Relaxed structures: In3Se4

In In3Se4, one In atom in 12 (3-fold site) was replaced by Be, Ca or Sr. All runs used one cell of 28 atoms, in which the atoms and the lattice relaxed.

In3Se4 (R-3m), relaxed in r2SCAN+D4 (our DFT code):
{"group": "R-3m", "cell": {"a": 4.007, "c": 38.38}, "sites": [["In", "3a", 0, 0, 0], ["In", "6c", 0, 0, 0.4259], ["Se", "6c", 0, 0, 0.1264], ["Se", "6c", 0, 0, 0.2909]]}

In3Se4 (R-3m), relaxed in HSE06+D3(BJ) (our DFT code):
{"group": "R-3m", "cell": {"a": 3.962, "c": 37.079}, "sites": [["In", "3a", 0, 0, 0], ["In", "6c", 0, 0, 0.4277], ["Se", "6c", 0, 0, 0.1291], ["Se", "6c", 0, 0, 0.29]]}

In3Se4 (R-3m), relaxed in optB88-vdW (SIESTA):
{"group": "R-3m", "cell": {"a": 4.096, "c": 38.465}, "sites": [["In", "3a", 0, 0, 0], ["In", "6c", 0, 0, 0.4279], ["Se", "6c", 0, 0, 0.1292], ["Se", "6c", 0, 0, 0.2898]]}

Be substituting for In (3-fold site) in In3Se4 (R-3m), 1 in 12, relaxed in r2SCAN+D3(BJ) (our DFT code):
{"group": "R3m", "cell": {"a": 7.909, "c": 38.605}, "sites": [["Be", "3a", 0, 0, 0.552], ["In", "3a", 0, 0, 0.4258], ["In", "3a", 0, 0, 0.9997], ["In", "9b", 0.0048, 0.5024, 0.5745], ["In", "9b", 0.1675, 0.3349, 0.7601], ["In", "9b", 0.1678, 0.3356, 0.3332], ["Se", "3a", 0, 0, 0.128], ["Se", "3a", 0, 0, 0.2906], ["Se", "3a", 0, 0, 0.7094], ["Se", "3a", 0, 0, 0.8728], ["Se", "9b", 0.0004, 0.5002, 0.7099], ["Se", "9b", 0.1667, 0.3333, 0.4605], ["Se", "9b", 0.1704, 0.3409, 0.6262], ["Se", "9b", 0.1761, 0.3522, 0.2094]]}

Be substituting for In (3-fold site) in In3Se4 (R-3m), 1 in 12, relaxed in rVV10 (our DFT code):
{"group": "R3m", "cell": {"a": 8.09, "c": 38.745}, "sites": [["Be", "3a", 0, 0, 0.9497], ["In", "3a", 0, 0, 0.0725], ["In", "3a", 0, 0, 0.5007], ["In", "9b", 0.002, 0.501, 0.0712], ["In", "9b", 0.0024, 0.5012, 0.5001], ["In", "9b", 0.1691, 0.3381, 0.2608], ["Se", "3a", 0, 0, 0.2104], ["Se", "3a", 0, 0, 0.3692], ["Se", "3a", 0, 0, 0.63], ["Se", "3a", 0, 0, 0.7897], ["Se", "9b", 0.0069, 0.5035, 0.208], ["Se", "9b", 0.0226, 0.5113, 0.6265], ["Se", "9b", 0.1668, 0.3336, 0.7035], ["Se", "9b", 0.167, 0.334, 0.1225]]}

Be substituting for In (3-fold site) in In3Se4 (R-3m), 1 in 12, relaxed in r2SCAN+D4 (our DFT code):
{"group": "R3m", "cell": {"a": 7.921, "c": 38.836}, "sites": [["Be", "3a", 0, 0, 0.0524], ["In", "3a", 0, 0, 0.4998], ["In", "3a", 0, 0, 0.9254], ["In", "9b", 0.0047, 0.5024, 0.0749], ["In", "9b", 0.1674, 0.3348, 0.2597], ["In", "9b", 0.1678, 0.3356, 0.8332], ["Se", "3a", 0, 0, 0.2092], ["Se", "3a", 0, 0, 0.3734], ["Se", "3a", 0, 0, 0.6273], ["Se", "3a", 0, 0, 0.7908], ["Se", "9b", 0.0004, 0.5002, 0.2097], ["Se", "9b", 0.1667, 0.3334, 0.96], ["Se", "9b", 0.1706, 0.3412, 0.1265], ["Se", "9b", 0.1761, 0.3522, 0.7099]]}

Be substituting for In (3-fold site) in In3Se4 (R-3m), 1 in 12, relaxed in HSE06+D3(BJ) (our DFT code):
{"group": "R3m", "cell": {"a": 7.827, "c": 37.578}, "sites": [["Be", "3a", 0, 0, 0.9478], ["In", "3a", 0, 0, 0.073], ["In", "3a", 0, 0, 0.5007], ["In", "9b", 0.002, 0.501, 0.0719], ["In", "9b", 0.0023, 0.5011, 0.5002], ["In", "9b", 0.1691, 0.3381, 0.2602], ["Se", "3a", 0, 0, 0.21], ["Se", "3a", 0, 0, 0.3697], ["Se", "3a", 0, 0, 0.6295], ["Se", "3a", 0, 0, 0.7899], ["Se", "9b", 0.0059, 0.503, 0.2082], ["Se", "9b", 0.0196, 0.5098, 0.6257], ["Se", "9b", 0.1669, 0.3338, 0.7041], ["Se", "9b", 0.1672, 0.3345, 0.1228]]}

Ca substituting for In (3-fold site) in In3Se4 (R-3m), 1 in 12, relaxed in r2SCAN+D3(BJ) (our DFT code):
{"group": "R3m", "cell": {"a": 8.021, "c": 38.5}, "sites": [["Ca", "3a", 0, 0, 0.9196], ["In", "3a", 0, 0, 0.0733], ["In", "3a", 0, 0, 0.4978], ["In", "9b", 0.0099, 0.505, 0.9303], ["In", "9b", 0.1669, 0.3337, 0.4071], ["In", "9b", 0.1669, 0.3338, 0.8336], ["Se", "3a", 0, 0, 0.2089], ["Se", "3a", 0, 0, 0.3742], ["Se", "3a", 0, 0, 0.626], ["Se", "3a", 0, 0, 0.791], ["Se", "9b", 0.0016, 0.5008, 0.3734], ["Se", "9b", 0.0017, 0.5008, 0.7905], ["Se", "9b", 0.0023, 0.5012, 0.6282], ["Se", "9b", 0.0097, 0.5049, 0.2068]]}

Ca substituting for In (3-fold site) in In3Se4 (R-3m), 1 in 12, relaxed in rVV10 (our DFT code):
{"group": "R3m", "cell": {"a": 8.203, "c": 38.568}, "sites": [["Ca", "3a", 0, 0, 0.421], ["In", "3a", 0, 0, 0.5713], ["In", "3a", 0, 0, 0.9978], ["In", "9b", 0.0092, 0.5046, 0.4323], ["In", "9b", 0.1668, 0.3336, 0.905], ["In", "9b", 0.1669, 0.3338, 0.3337], ["Se", "3a", 0, 0, 0.1292], ["Se", "3a", 0, 0, 0.29], ["Se", "3a", 0, 0, 0.7099], ["Se", "3a", 0, 0, 0.8713], ["Se", "9b", 0.0012, 0.5006, 0.8705], ["Se", "9b", 0.0022, 0.5011, 0.2896], ["Se", "9b", 0.0048, 0.5024, 0.1306], ["Se", "9b", 0.0085, 0.5043, 0.708]]}

Ca substituting for In (3-fold site) in In3Se4 (R-3m), 1 in 12, relaxed in r2SCAN+D4 (our DFT code):
{"group": "R3m", "cell": {"a": 8.034, "c": 38.722}, "sites": [["Ca", "3a", 0, 0, 0.9193], ["In", "3a", 0, 0, 0.0737], ["In", "3a", 0, 0, 0.4978], ["In", "9b", 0.0101, 0.5051, 0.93], ["In", "9b", 0.1669, 0.3338, 0.4074], ["In", "9b", 0.1669, 0.3338, 0.8335], ["Se", "3a", 0, 0, 0.2087], ["Se", "3a", 0, 0, 0.3747], ["Se", "3a", 0, 0, 0.6255], ["Se", "3a", 0, 0, 0.7912], ["Se", "9b", 0.0015, 0.5008, 0.374], ["Se", "9b", 0.0016, 0.5008, 0.7907], ["Se", "9b", 0.0022, 0.5011, 0.6276], ["Se", "9b", 0.0095, 0.5047, 0.2066]]}

Ca substituting for In (3-fold site) in In3Se4 (R-3m), 1 in 12, relaxed in HSE06+D3(BJ) (our DFT code):
{"group": "R3m", "cell": {"a": 7.936, "c": 37.501}, "sites": [["Ca", "3a", 0, 0, 0.9205], ["In", "3a", 0, 0, 0.0717], ["In", "3a", 0, 0, 0.4974], ["In", "9b", 0.0095, 0.5048, 0.9314], ["In", "9b", 0.1669, 0.3337, 0.4059], ["In", "9b", 0.1669, 0.3338, 0.8337], ["Se", "3a", 0, 0, 0.2097], ["Se", "3a", 0, 0, 0.3723], ["Se", "3a", 0, 0, 0.6281], ["Se", "3a", 0, 0, 0.7905], ["Se", "9b", 0.002, 0.501, 0.3714], ["Se", "9b", 0.0023, 0.5012, 0.7898], ["Se", "9b", 0.0031, 0.5015, 0.6302], ["Se", "9b", 0.0116, 0.5058, 0.2076]]}

Sr substituting for In (3-fold site) in In3Se4 (R-3m), 1 in 12, relaxed in r2SCAN+D3(BJ) (our DFT code):
{"group": "R3m", "cell": {"a": 8.056, "c": 38.672}, "sites": [["In", "3a", 0, 0, 0.0036], ["In", "3a", 0, 0, 0.4269], ["In", "9b", 0.0012, 0.5006, 0.0001], ["In", "9b", 0.0014, 0.5007, 0.4261], ["In", "9b", 0.1726, 0.3453, 0.9027], ["Se", "3a", 0, 0, 0.1249], ["Se", "3a", 0, 0, 0.291], ["Se", "3a", 0, 0, 0.7091], ["Se", "3a", 0, 0, 0.8748], ["Se", "9b", 0.0074, 0.5037, 0.87], ["Se", "9b", 0.1678, 0.3357, 0.4597], ["Se", "9b", 0.1682, 0.3364, 0.0432], ["Se", "9b", 0.1744, 0.3488, 0.6279], ["Sr", "3a", 0, 0, 0.5805]]}

Sr substituting for In (3-fold site) in In3Se4 (R-3m), 1 in 12, relaxed in rVV10 (our DFT code):
{"group": "R3m", "cell": {"a": 8.238, "c": 38.719}, "sites": [["In", "3a", 0, 0, 0.0709], ["In", "3a", 0, 0, 0.4963], ["In", "9b", 0.0108, 0.5054, 0.9326], ["In", "9b", 0.1673, 0.3346, 0.8335], ["In", "9b", 0.1674, 0.3347, 0.4052], ["Se", "3a", 0, 0, 0.21], ["Se", "3a", 0, 0, 0.3723], ["Se", "3a", 0, 0, 0.6286], ["Se", "3a", 0, 0, 0.79], ["Se", "9b", 0.0023, 0.5011, 0.3706], ["Se", "9b", 0.0036, 0.5018, 0.7893], ["Se", "9b", 0.0153, 0.5076, 0.2067], ["Se", "9b", 0.1691, 0.3383, 0.9658], ["Sr", "3a", 0, 0, 0.9208]]}

Sr substituting for In (3-fold site) in In3Se4 (R-3m), 1 in 12, relaxed in r2SCAN+D4 (our DFT code):
{"group": "R3m", "cell": {"a": 8.069, "c": 38.898}, "sites": [["In", "3a", 0, 0, 0.0735], ["In", "3a", 0, 0, 0.4965], ["In", "9b", 0.0122, 0.5061, 0.9303], ["In", "9b", 0.1672, 0.3344, 0.8332], ["In", "9b", 0.1673, 0.3346, 0.4076], ["Se", "3a", 0, 0, 0.2087], ["Se", "3a", 0, 0, 0.3756], ["Se", "3a", 0, 0, 0.6246], ["Se", "3a", 0, 0, 0.7911], ["Se", "9b", 0.0023, 0.5011, 0.3742], ["Se", "9b", 0.0028, 0.5014, 0.7904], ["Se", "9b", 0.0151, 0.5076, 0.2052], ["Se", "9b", 0.1704, 0.3407, 0.9628], ["Sr", "3a", 0, 0, 0.9191]]}

Sr substituting for In (3-fold site) in In3Se4 (R-3m), 1 in 12, relaxed in HSE06+D3(BJ) (our DFT code):
{"group": "R3m", "cell": {"a": 7.968, "c": 37.654}, "sites": [["In", "3a", 0, 0, 0.5041], ["In", "3a", 0, 0, 0.9286], ["In", "9b", 0.0012, 0.5006, 0.4999], ["In", "9b", 0.0015, 0.5007, 0.9273], ["In", "9b", 0.1721, 0.3442, 0.4017], ["Se", "3a", 0, 0, 0.2095], ["Se", "3a", 0, 0, 0.3726], ["Se", "3a", 0, 0, 0.6266], ["Se", "3a", 0, 0, 0.7903], ["Se", "9b", 0.0066, 0.5033, 0.3681], ["Se", "9b", 0.1681, 0.3363, 0.9618], ["Se", "9b", 0.1687, 0.3373, 0.5438], ["Se", "9b", 0.1755, 0.3511, 0.127], ["Sr", "3a", 0, 0, 0.0796]]}

Sr substituting for In (3-fold site) in In3Se4 (R-3m), 1 in 12, relaxed in optB88-vdW (SIESTA):
{"group": "R3m", "cell": {"a": 8.24, "c": 38.81}, "sites": [["In", "3a", 0, 0, 0.5035], ["In", "3a", 0, 0, 0.9292], ["In", "9b", 0.0007, 0.5003, 0.9276], ["In", "9b", 0.0013, 0.5006, 0.4998], ["In", "9b", 0.1718, 0.3436, 0.4012], ["Se", "3a", 0, 0, 0.2099], ["Se", "3a", 0, 0, 0.3716], ["Se", "3a", 0, 0, 0.6275], ["Se", "3a", 0, 0, 0.7902], ["Se", "9b", 0.005, 0.5025, 0.3682], ["Se", "9b", 0.1678, 0.3356, 0.5439], ["Se", "9b", 0.1682, 0.3364, 0.9622], ["Se", "9b", 0.1745, 0.349, 0.1267], ["Sr", "3a", 0, 0, 0.0793]]}
